Relaxed structures from a DFT study of the reaction Si-O + HBr → Si-Br + H-O of one molecule with one Si-O bond in amorphous SiO2

They can include metastable forms, forms that only their symmetry keeps from distorting, and reference structures, such as a clean host or a free molecule. Many lattices were held, and may come from another functional. Learned potentials proposed many of the starting structures, and made any amorphous part.

A cell of the film after the reaction (1 Br, 1 H, 72 O and 36 Si atoms), relaxed in r2SCAN+rVV10:
110
Lattice="11.5768 0.2785 -0.1733 0.2785 11.6497 -0.3982 -0.1733 -0.3982 12.0152" pbc="T T T"
O 3.831 11.712 -0.421
O 2.83 7.308 -0.108
O 5.131 8.806 -0.06
H 2.373 3.59 0.024
Si 1.223 7.038 0.023
O 0.268 8.356 0.132
Si 11.181 0.352 0.192
Si 5.217 3.122 0.197
Si 0.189 3.075 0.578
O 11.443 1.838 0.743
Si 3.815 8.303 0.747
O 1.866 3.336 0.831
O 2.89 9.649 0.822
O 10.876 10.936 0.844
O 4.107 3.99 0.999
O 9.334 8.693 0.989
Si 10.842 9.336 1.038
O 5.844 2.016 1.22
O 10.908 4.379 1.237
O 1.062 6.301 1.433
O 9.423 6.288 2.019
O 7.091 7.462 2.014
O 4.387 7.628 2.11
Si 8.686 7.71 2.136
Si 3.01 3.58 2.272
Si 10.426 5.158 2.559
O 11.306 9.147 2.581
Si 5.383 1.781 2.771
Si 5.794 7.829 2.935
O 2.718 5.029 2.952
Si 1.476 6.059 2.971
O 4.068 2.649 3.072
O 5.028 0.244 3.152
O 5.936 9.403 3.206
Br 1.31 2.403 3.525
O 9.638 4.136 3.483
O 0.085 5.489 3.589
O 9.025 8.369 3.597
O 6.546 2.422 3.695
O 1.862 7.407 3.768
Si 10.373 9.221 3.916
Si 5.513 10.771 3.911
O 5.833 6.971 4.311
O 9.933 10.725 4.281
O 9.56 1.731 4.474
Si 9.517 3.314 4.836
O 6.735 11.298 4.805
O 4.291 10.434 4.915
Si 6.546 3.212 5.108
O 11.293 8.552 5.06
O 5.556 4.486 5.161
Si 1.3 7.928 5.205
O 8.049 3.686 5.414
Si 9.624 0.465 5.476
Si 5.614 6.042 5.629
O 2.092 9.259 5.638
O 10.602 3.733 5.982
Si 3.278 10.221 6.15
O 6.146 2.121 6.236
O 1.555 6.695 6.213
O 4.218 6.506 6.302
Si 6.746 0.632 6.435
O 10.963 0.64 6.364
O 8.366 0.571 6.524
O 6.796 6.152 6.746
O 2.469 0.044 6.931
Si 2.828 6.325 7.12
O 3.873 9.558 7.524
Si 10.273 3.915 7.569
O 2.687 4.814 7.618
O 9.02 4.892 7.641
O 5.96 0.118 7.748
Si 10.916 1.099 7.914
Si 7.785 5.829 7.995
O 3.202 2.351 8.05
O 9.983 2.416 8.148
Si 2.371 0.981 8.227
O 10.642 11.443 8.285
O 2.763 7.325 8.391
O 7.124 9.523 8.372
O 11.457 4.57 8.472
O 8.427 7.234 8.486
O 0.817 1.267 8.551
Si 6.754 11.063 8.693
Si 3.194 3.799 8.752
Si 3.605 8.626 8.835
O 7.058 5.044 9.214
O 4.622 4.256 9.313
O 5.039 8.089 9.343
Si 8.084 8.578 9.285
Si 9.566 11.106 9.431
O 2.977 0.231 9.509
O 7.847 0.131 9.555
O 9.393 9.488 9.616
O 5.66 11.191 9.869
O 2.134 3.817 9.996
Si 0.566 4.246 10.099
O 2.825 9.306 10.086
Si 5.852 4.741 10.236
O 7.281 8.172 10.643
Si 4.049 0.348 10.694
Si 5.739 7.7 10.745
O 0.523 5.693 10.836
O 11.467 3.37 10.86
O 4.311 1.898 11.013
O 5.557 6.121 11.012
O 9.837 0.162 11.144
O 1.077 10.759 11.35
O 6.121 3.65 11.416
Si 2.552 10.135 11.468

A cell of the film with the gas or its products, at a minimum along the reaction's path (1 Br, 1 H, 72 O and 36 Si atoms), relaxed in r2SCAN+rVV10:
110
Lattice="11.5768 0.2785 -0.1733 0.2785 11.6497 -0.3982 -0.1733 -0.3982 12.0152" pbc="T T T"
O 2.852 7.292 -0.08
O 5.167 8.767 -0.09
O 3.582 0.086 -0.047
Si 1.239 7.04 0.019
Si 5.2 3.187 0.109
O 0.313 8.376 0.119
Si 11.307 0.398 0.15
Si 0.365 3.107 0.608
Si 3.85 8.3 0.735
O 2.952 9.662 0.805
O 10.943 10.975 0.765
O 0.146 1.544 0.937
O 4.295 4.274 0.922
O 9.377 8.742 0.947
Si 10.886 9.385 1.001
Br 8.52 1.85 1.13
O 1.851 3.46 1.11
O 5.558 2.034 1.209
O 10.885 4.289 1.224
O 1.037 6.327 1.442
Si 3.119 3.885 1.988
O 9.485 6.332 1.955
O 7.129 7.515 1.971
O 4.425 7.659 2.114
Si 8.729 7.748 2.081
H 7.917 2.351 2.319
Si 10.43 5.149 2.493
O 11.319 9.229 2.561
Si 5.038 1.835 2.743
O 3.639 2.641 2.89
Si 5.846 7.902 2.902
O 2.746 5.102 2.985
Si 1.458 6.085 2.974
O 5.96 9.493 3.135
O 4.782 0.306 3.204
O 9.592 4.204 3.465
O 9.042 8.402 3.549
O 0.114 5.392 3.563
O 6.178 2.564 3.654
O 1.801 7.436 3.778
Si 10.368 9.278 3.882
Si 5.45 10.807 3.893
O 9.899 10.777 4.245
O 5.909 7.059 4.289
O 9.507 1.791 4.421
Si 9.442 3.371 4.807
O 6.663 11.408 4.754
O 4.292 10.349 4.918
O 11.258 8.602 5.048
Si 6.402 3.292 5.088
O 5.471 4.601 5.207
Si 1.26 7.96 5.219
O 7.939 3.713 5.302
Si 9.587 0.525 5.426
Si 5.617 6.17 5.618
O 2.056 9.282 5.667
O 10.541 3.76 5.95
O 6.082 2.186 6.224
O 1.531 6.727 6.225
O 4.216 6.699 6.233
Si 3.28 10.2 6.162
O 10.932 0.711 6.3
Si 6.708 0.704 6.406
O 8.327 0.645 6.466
O 6.798 6.252 6.737
O 2.505 0.044 6.909
Si 2.858 6.368 7.066
O 2.833 4.815 7.432
O 3.89 9.543 7.525
Si 10.265 3.96 7.555
O 9.034 4.974 7.561
O 5.995 0.171 7.746
Si 10.905 1.142 7.861
O 3.225 2.354 7.986
Si 7.818 5.922 7.962
O 9.969 2.455 8.12
Si 2.378 1 8.193
O 10.625 11.471 8.205
O 2.798 7.292 8.394
O 7.138 9.611 8.435
O 0.817 1.299 8.473
O 11.443 4.583 8.483
O 8.464 7.328 8.452
Si 3.261 3.831 8.633
Si 6.791 11.164 8.718
Si 3.66 8.588 8.825
O 4.708 4.255 9.189
O 7.127 5.105 9.179
O 5.102 8.044 9.307
Si 8.115 8.644 9.305
Si 9.616 11.18 9.426
O 2.957 0.252 9.489
O 7.892 0.216 9.587
O 9.413 9.568 9.66
O 2.199 3.949 9.838
O 5.682 11.347 9.867
Si 0.637 4.256 10.086
O 2.917 9.277 10.084
Si 5.908 4.729 10.158
O 7.322 8.155 10.643
Si 4.023 0.427 10.675
Si 5.783 7.659 10.724
O 0.543 5.701 10.834
O 4.198 1.997 10.974
O 0.053 3.081 11.047
O 5.595 6.078 10.986
O 9.997 0.279 11.07
O 6.178 3.586 11.296
O 1.135 10.705 11.266
Si 2.617 10.13 11.439

A cell of the film with the gas or its products, at a minimum along the reaction's path (1 Br, 1 H, 72 O and 36 Si atoms), relaxed in r2SCAN+rVV10:
110
Lattice="11.5768 0.2785 -0.1733 0.2785 11.6497 -0.3982 -0.1733 -0.3982 12.0152" pbc="T T T"
O 2.89 7.368 -0.079
O 5.184 8.847 -0.065
O 3.584 0.17 -0.023
Si 1.283 7.085 0.01
Si 5.306 3.259 0.126
O 0.347 8.422 0.102
Si 11.238 0.477 0.23
Si 0.34 3.165 0.587
H 8.2 10.094 0.585
Br 7.617 11.401 0.662
Si 3.862 8.39 0.753
O 2.944 9.74 0.82
O 10.935 10.986 0.818
O 11.565 1.927 0.857
O 4.294 4.308 0.86
O 9.446 8.668 0.983
Si 10.937 9.388 1.025
O 1.837 3.466 1.096
O 10.895 4.474 1.093
O 5.766 2.196 1.277
O 1.077 6.405 1.444
Si 3.131 3.907 1.933
O 7.136 7.611 2.009
O 9.394 6.279 2.132
O 4.434 7.762 2.141
Si 8.741 7.743 2.162
Si 10.473 5.141 2.488
O 11.369 9.222 2.581
Si 5.115 1.917 2.764
O 3.678 2.666 2.809
O 2.772 5.12 2.942
Si 5.849 7.986 2.947
Si 1.499 6.119 2.966
O 4.812 0.381 3.185
O 5.976 9.565 3.224
O 9.843 3.974 3.364
O 0.147 5.431 3.541
O 9.079 8.447 3.593
O 6.149 2.63 3.775
O 1.862 7.448 3.795
Si 10.426 9.293 3.911
Si 5.479 10.922 3.913
O 5.914 7.106 4.312
O 9.987 10.792 4.277
O 9.411 1.77 4.565
O 6.685 11.575 4.744
Si 9.493 3.373 4.789
O 4.324 10.5 4.961
Si 6.498 3.401 5.142
O 11.316 8.607 5.067
O 8.018 3.938 5.154
Si 1.325 7.998 5.227
O 5.52 4.671 5.334
Si 9.609 0.494 5.527
O 2.106 9.343 5.629
Si 5.663 6.255 5.675
O 10.574 3.791 5.943
Si 3.286 10.295 6.173
O 6.373 2.319 6.342
O 1.596 6.79 6.256
O 4.276 6.799 6.309
O 10.961 0.72 6.381
Si 6.783 0.758 6.457
O 8.377 0.492 6.599
O 6.866 6.383 6.766
O 2.464 0.116 6.94
Si 2.91 6.453 7.121
Si 10.299 4.019 7.544
O 2.893 4.899 7.476
O 9.076 5.044 7.546
O 3.862 9.638 7.551
O 5.971 0.216 7.74
Si 10.921 1.219 7.922
O 3.268 2.419 7.968
Si 7.883 6.008 7.978
O 9.963 2.527 8.122
Si 2.382 1.093 8.211
O 10.662 11.589 8.342
O 2.804 7.378 8.445
O 7.182 9.646 8.399
O 0.829 1.429 8.494
O 11.486 4.629 8.473
O 8.557 7.392 8.492
Si 3.318 3.883 8.647
Si 6.779 11.185 8.699
Si 3.635 8.701 8.862
O 4.768 4.283 9.213
O 7.177 5.194 9.189
O 5.087 8.184 9.338
Si 8.149 8.711 9.313
O 2.942 0.373 9.53
Si 9.584 11.277 9.501
O 7.855 0.276 9.591
O 9.416 9.656 9.71
O 2.246 3.968 9.848
O 5.635 11.291 9.82
Si 0.68 4.276 10.077
O 2.864 9.392 10.107
Si 5.958 4.811 10.166
O 7.329 8.219 10.636
Si 4.052 0.466 10.686
Si 5.782 7.752 10.729
O 0.595 5.716 10.845
O 4.369 2.007 10.997
O 0.086 3.078 11.008
O 5.592 6.167 10.959
O 9.895 0.356 11.19
O 6.264 3.699 11.325
O 1.112 10.857 11.355
Si 2.588 10.238 11.476

A cell of the film after the reaction (1 Br, 1 H, 72 O and 36 Si atoms), relaxed in r2SCAN+rVV10:
110
Lattice="11.5768 0.2785 -0.1733 0.2785 11.6497 -0.3982 -0.1733 -0.3982 12.0152" pbc="T T T"
O 5.084 8.71 -0.197
Si 5.244 3.148 0.098
Si 1.167 7.079 0.09
O 2.796 7.266 0.097
Si 11.296 0.303 0.224
O 11.584 1.857 0.263
Si 0.371 3.126 0.422
O 0.328 8.429 0.463
H 9.008 6.165 0.623
O 9.412 7.037 0.716
Si 3.817 8.355 0.743
O 2.894 9.694 0.706
O 4.242 4.184 0.877
O 1.822 3.23 1.101
O 10.793 4.165 1.081
O 5.74 2.063 1.223
O 9.46 9.467 1.178
O 11.586 11.188 1.241
O 0.91 6.055 1.299
Si 11.084 9.656 1.351
Si 8.726 8.106 1.731
O 7.111 7.928 1.757
Si 3.082 3.749 1.951
O 4.465 7.906 2.164
Br 8.21 4.952 2.47
Si 10.381 4.488 2.589
Si 5.146 1.776 2.73
O 3.736 2.575 2.853
O 2.547 4.907 2.948
Si 1.243 5.878 2.86
Si 5.933 8.066 2.881
O 11.348 9.355 2.919
O 4.835 0.233 3.128
O 11.417 5.538 3.267
O 9.137 8.055 3.334
O 6.094 9.563 3.442
O 10.417 3.163 3.483
O 1.599 7.247 3.625
O 6.253 2.348 3.754
Si 5.333 10.864 3.981
O 6.089 7.012 4.109
Si 10.269 8.955 4.066
O 9.532 1.211 4.793
O 9.631 10.249 4.798
O 4.009 10.362 4.759
Si 9.722 2.811 4.888
O 5.786 4.564 5.033
O 6.276 11.584 5.05
Si 6.66 3.209 5.051
O 8.256 3.478 5.066
Si 1.192 7.739 5.127
O 11.16 8.134 5.136
Si 5.788 6.134 5.443
O 1.877 9.144 5.542
Si 9.438 0.041 5.895
O 4.36 6.651 6.017
Si 3.052 10.14 6.041
O 10.687 3.403 6.062
O 1.685 6.527 6.058
O 6.357 2.342 6.396
O 6.886 6.233 6.636
Si 6.583 0.765 6.674
O 8.135 0.324 6.822
O 2.26 -0.035 6.874
O 10.72 0.251 6.852
Si 3.036 6.275 6.883
O 3.112 4.722 7.225
O 9.066 4.904 7.411
O 3.74 9.493 7.376
Si 10.299 3.894 7.574
O 3.119 2.303 7.918
Si 7.863 5.852 7.872
O 5.859 0.375 8.06
Si 2.295 0.943 8.158
Si 10.829 1.111 8.227
O 2.879 7.175 8.226
O 9.933 2.475 8.303
O 11.452 4.681 8.403
O 8.454 7.272 8.377
O 7.105 9.627 8.368
Si 3.32 3.788 8.512
O 0.781 1.301 8.581
Si 3.595 8.549 8.697
Si 6.708 11.119 8.872
O 4.789 4.041 9.112
O 7.169 5.029 9.093
O 5.06 8.095 9.195
Si 8.058 8.588 9.205
O 10.368 0.092 9.364
O 3.011 0.2 9.381
O 9.377 9.454 9.563
O 2.258 4.18 9.664
Si 9.471 11.059 9.813
O 7.772 0.116 9.903
Si 0.706 4.5 9.97
O 2.817 9.205 9.964
O 5.572 11.118 10.015
Si 5.93 4.658 10.064
O 7.251 8.111 10.544
Si 5.703 7.633 10.606
Si 3.965 0.358 10.66
O 0.571 5.955 10.709
O 5.519 6.04 10.791
O 4.271 1.905 10.978
O 0.164 3.339 10.956
O 0.95 10.554 11.101
O 6.197 3.595 11.287
Si 2.471 10.076 11.308
O 9.889 11.313 11.334
O 3.158 -0.285 11.887

A cell of the film with the gas or its products, at a minimum along the reaction's path (1 Br, 1 H, 72 O and 36 Si atoms), relaxed in r2SCAN+rVV10:
110
Lattice="11.7281 0.0129 -0.0083 0.0129 11.4017 0.174 -0.0083 0.174 11.5722" pbc="T T T"
Si 3.396 1.831 0.247
O 2.467 0.519 0.31
Si 2.384 10.311 0.254
O 3.623 5.308 0.372
Si 5.229 5.383 0.504
O 0.821 9.93 0.463
O 8.811 6.42 0.739
O 7.807 11.132 0.87
O 11.325 3.294 0.979
O 3.249 9.463 1.339
O 10.964 7.941 1.383
O 5.886 9.355 1.551
O 3.908 2.431 1.672
Si 9.455 7.477 1.775
O 8.488 8.759 1.897
Si 7.375 9.93 1.87
O 5.44 5.638 2.096
Si 4.508 9.807 2.295
Si 0.076 3.611 2.485
O 4.464 11.398 2.469
O 1.579 3.083 2.7
Si 4.561 1.489 2.821
O 0.041 5.198 2.905
O 6.134 1.744 3.099
O 9.614 6.648 3.178
O 8.751 1.291 3.346
O 7.216 10.64 3.314
O 10.801 2.839 3.44
Si 4.851 5.5 3.619
Si 7.278 0.735 3.691
O 3.674 4.401 3.677
O 4.39 9.258 3.794
Si 2.668 3.169 3.903
Si 10.892 6.013 3.994
H 8.271 7.116 4.041
O 3.59 1.827 4.077
Si 9.434 2.509 4.166
O 8.303 3.677 4.167
O 4.177 6.79 4.322
O 6.122 5.098 4.505
Br 7.196 7.87 4.627
O 11.53 7.265 4.81
Si 4.073 8.246 5
O 10.456 4.961 5.157
O 7.066 0.666 5.289
O 1.78 3.304 5.25
Si 7.262 4.294 5.255
O 2.576 8.571 5.541
O 9.774 2.086 5.683
O 6.457 3.137 6.028
O 9.676 8.82 5.993
Si 10.944 7.846 6.227
O 8.144 5.141 6.335
O 5.01 8.48 6.317
Si 6.718 1.637 6.529
Si 9.741 5.206 6.613
Si 2.111 3.63 6.786
O 2.339 5.237 6.87
O 9.429 11.102 6.874
Si 9.442 1.251 7.027
O 0.42 8.57 7.012
O 10.286 6.64 7.096
Si 2.027 8.744 7.053
Si 8.845 9.636 7.121
O 5.383 1.103 7.214
O 3.456 2.899 7.242
O 7.218 9.601 7.195
O 7.969 1.672 7.558
O 10.158 4.13 7.73
Si 5.804 8.92 7.658
O 2.41 10.157 7.74
O 0.918 3.193 7.774
O 2.745 7.595 7.977
O 10.584 1.585 8.11
Si 4.385 1.965 8.145
Si 2.277 6.078 8.24
Si 11.177 3.065 8.395
O 4.903 9.949 8.542
O 6.113 7.651 8.643
O 9.337 9.107 8.577
O 0.732 6.139 8.728
O 3.494 0.811 8.854
Si 3.456 10.591 8.913
O 5.286 2.936 9.1
O 3.09 5.294 9.404
O 7.876 6.108 9.904
O 11.228 3.248 9.991
Si 8.878 9.62 10.034
O 8.474 11.195 9.986
Si 6.815 7.338 10.072
Si 0.266 6.41 10.244
O 10.431 6.17 10.325
O 2.913 10.086 10.352
O 7.628 8.693 10.536
Si 5.858 2.747 10.615
O 7.293 2.031 10.659
O 0.557 7.942 10.666
Si 2.608 4.817 10.892
O 2.645 3.199 11.007
Si 9.034 5.727 10.963
O 10.151 9.529 11.01
Si 8.305 0.839 11.053
O 4.829 1.625 11.186
O 1.134 5.413 11.187
O 5.785 6.826 11.221
Si 10.334 3.085 11.333
O 9.103 4.153 11.297
O 9.699 1.593 11.437
O 5.844 4.16 11.447
Si 11.501 8.949 11.665

A cell of the film after the reaction (1 Br, 1 H, 72 O and 36 Si atoms), relaxed in r2SCAN+rVV10:
110
Lattice="11.7281 0.0129 -0.0083 0.0129 11.4017 0.174 -0.0083 0.174 11.5722" pbc="T T T"
O 9.666 1.548 0.047
O 9.145 4.136 0.067
O 2.581 0.488 0.225
Si 3.515 1.797 0.198
Si 2.366 10.285 0.242
O 3.654 5.31 0.282
Si 5.254 5.398 0.442
Si 11.489 8.777 0.371
O 0.786 10.008 0.541
O 7.449 0.213 0.686
O 8.649 6.675 0.818
O 11.409 3.292 1.144
O 8.461 9.269 1.328
O 3.193 9.45 1.37
O 5.813 9.534 1.359
O 3.932 2.419 1.644
O 10.726 8.184 1.707
Si 7.236 10.239 1.67
Si 9.117 7.859 1.825
O 5.43 5.575 2.052
Si 4.489 9.836 2.252
O 4.396 11.407 2.533
Si 0.218 3.466 2.659
Si 4.593 1.51 2.812
O 1.648 2.757 2.836
O 9.911 5.72 2.916
O 6.176 1.781 3.007
H 9.085 5.245 3.115
O 7.195 10.674 3.229
O 0.515 4.975 3.261
O 8.74 1.304 3.5
O 10.83 2.791 3.589
Si 4.835 5.478 3.574
Si 7.242 0.743 3.679
O 3.675 4.362 3.705
Br 7.991 7.685 3.734
O 4.608 9.189 3.708
Si 2.723 3.093 4.015
O 8.347 3.805 4.084
Si 11.058 5.724 4.082
O 3.747 1.836 4.155
O 4.148 6.781 4.228
Si 9.41 2.561 4.258
O 6.144 5.229 4.486
O 11.346 7.204 4.678
Si 4.193 8.231 4.923
O 6.856 0.619 5.238
Si 7.284 4.383 5.198
O 1.824 3.219 5.35
O 10.611 4.826 5.378
O 2.735 8.703 5.462
O 9.533 2.272 5.843
O 6.507 3.172 5.903
O 9.677 8.895 5.96
Si 10.906 7.862 6.115
O 5.196 8.306 6.201
O 8.159 5.24 6.267
Si 6.508 1.653 6.425
Si 9.731 5.253 6.695
O 0.471 8.557 6.777
O 9.357 11.208 6.802
Si 1.85 3.617 6.901
Si 2.064 8.761 6.932
O 5.067 1.281 6.981
O 1.908 5.239 6.963
Si 9.191 1.312 7.109
O 10.285 6.713 7.081
O 7.25 9.546 7.138
Si 8.865 9.709 7.097
O 7.653 1.537 7.564
O 3.147 2.978 7.574
Si 5.855 8.827 7.592
O 0.581 3.105 7.746
O 2.376 10.134 7.734
O 2.76 7.565 7.811
O 9.959 4.283 7.954
Si 4.24 1.989 8.171
O 10.191 1.69 8.311
Si 2.136 6.156 8.273
O 4.878 9.847 8.426
Si 10.918 3.119 8.539
O 6.168 7.579 8.601
O 9.41 9.278 8.553
O 3.552 0.72 8.909
Si 3.456 10.507 8.9
O 5.256 2.928 9.033
O 0.717 6.486 8.975
O 3.022 5.317 9.34
O 7.958 6.121 9.99
Si 6.87 7.342 10.049
O 11.113 3.326 10.121
Si 8.975 9.633 10.066
O 8.617 11.214 10.195
O 2.888 9.991 10.341
O 7.421 2.217 10.4
O 7.656 8.732 10.407
Si 5.924 2.8 10.511
Si 0.322 6.433 10.536
O 10.477 6.251 10.603
Si 2.654 4.759 10.83
O 2.786 3.147 10.909
O 10.296 9.325 10.923
Si 8.301 1.026 11.054
O 4.986 1.647 11.178
O 1.159 5.224 11.206
Si 9.039 5.854 11.171
O 5.814 6.867 11.2
O 0.699 7.788 11.318
O 5.887 4.204 11.353
Si 10.33 3.197 11.54
